Relaxed structures: Fm-3m Au(100) on Pm-3m CsPbBr3(100)

4 cells of Au(100) on 1 of CsPbBr3(100), with [01-1] along [010]; the film is strained by +1.1% and +1.1% in the plane and −2.0% along its normal. The learned potential PET-MAD placed the film on the substrate, for up to three pairs of terminations. DFT then relaxed up to 6 Å on each side of the interface, with the rest of the substrate held and the rest of the film rigid, and the same atoms of each slab alone.

The interface (Au24Br12Cs4Pb4), relaxed in r2SCAN+rVV10:
44
Lattice="5.8804 0 0 0 5.8804 0 0 0 48" pbc="T T F"
Br 2.912 2.928 7.318
Cs 5.874 5.877 7.969
Pb 2.93 2.939 10.214
Br 5.871 2.929 10.412
Br 2.921 5.877 10.408
Cs 0 0 13.287
Br 2.94 2.94 13.287
Br 2.94 0 16.227
Br 0 2.94 16.227
Pb 2.94 2.94 16.227
Cs 0 0 19.168
Br 2.94 2.94 19.168
Br 2.94 0 22.108
Br 0 2.94 22.108
Pb 2.94 2.94 22.108
Br 3.035 2.919 25.031
Cs 0.051 5.865 24.973
Br 0.136 2.91 27.623
Br 3.126 5.855 27.694
Pb 3.046 2.917 27.979
Au 0.695 2.876 30.617
Au 0.712 5.817 30.644
Au 3.673 5.819 30.602
Au 3.652 2.877 30.733
Au 2.172 1.394 32.636
Au 5.131 1.392 32.641
Au 2.172 4.361 32.635
Au 5.13 4.362 32.639
Au 0.717 2.877 34.639
Au 3.658 2.877 34.647
Au 3.656 5.817 34.646
Au 0.719 5.816 34.676
Au 2.189 1.405 36.66
Au 5.129 1.405 36.66
Au 2.189 4.346 36.66
Au 5.129 4.346 36.66
Au 0.716 2.869 38.687
Au 3.656 2.869 38.687
Au 0.716 5.809 38.687
Au 3.656 5.809 38.687
Au 2.188 1.4 40.677
Au 5.128 1.4 40.677
Au 2.188 4.34 40.677
Au 5.128 4.34 40.677

The strained slab of Fm-3m Au(100) alone (Au24), relaxed in r2SCAN+rVV10:
24
Lattice="5.8804 0 0 0 5.8804 0 0 0 24" pbc="T T F"
Au 0.759 2.873 7.009
Au 3.7 2.873 7.009
Au 0.761 5.812 7.009
Au 3.701 5.812 7.009
Au 2.228 1.402 8.984
Au 5.168 1.402 8.984
Au 2.229 4.342 8.985
Au 5.169 4.342 8.986
Au 0.756 2.873 11
Au 3.696 2.873 11
Au 0.757 5.814 11
Au 3.697 5.814 11
Au 2.225 1.404 13.006
Au 5.165 1.404 13.006
Au 2.225 4.344 13.006
Au 5.165 4.344 13.006
Au 0.752 2.867 15.033
Au 3.692 2.867 15.033
Au 0.752 5.808 15.033
Au 3.692 5.808 15.033
Au 2.224 1.398 17.023
Au 5.164 1.398 17.023
Au 2.224 4.339 17.023
Au 5.164 4.339 17.023

The interface (Au24Br12Cs4Pb4), relaxed in r2SCAN+rVV10:
44
Lattice="5.8804 0 0 0 5.8804 0 0 0 48" pbc="T T F"
Pb 2.93 2.936 7.365
Br 5.873 2.933 7.731
Br 2.932 5.874 7.732
Br 2.932 2.935 10.194
Cs 5.879 5.877 10.213
Br 2.94 0 13.191
Br 0 2.94 13.191
Pb 2.94 2.94 13.191
Cs 0 0 16.131
Br 2.94 2.94 16.131
Br 2.94 0 19.071
Br 0 2.94 19.071
Pb 2.94 2.94 19.071
Cs 0 0 22.011
Br 2.94 2.94 22.011
Br 3.019 0.013 24.844
Br 0.056 2.968 24.875
Pb 2.996 2.954 24.995
Cs 0.113 0.043 27.305
Br 3.016 2.918 27.94
Au 1.722 2.922 30.556
Au 4.746 2.92 30.574
Au 1.78 5.861 30.63
Au 4.714 5.86 30.646
Au 0.313 1.469 32.59
Au 3.244 1.475 32.582
Au 0.313 4.375 32.591
Au 3.244 4.369 32.583
Au 1.781 2.923 34.615
Au 4.72 2.923 34.612
Au 1.78 5.863 34.592
Au 4.723 5.863 34.584
Au 0.311 1.452 36.607
Au 3.251 1.452 36.607
Au 0.311 4.393 36.607
Au 3.251 4.393 36.607
Au 1.778 2.916 38.634
Au 4.718 2.916 38.634
Au 1.778 5.856 38.634
Au 4.718 5.856 38.634
Au 0.31 1.447 40.624
Au 3.25 1.447 40.624
Au 0.31 4.387 40.624
Au 3.25 4.387 40.624
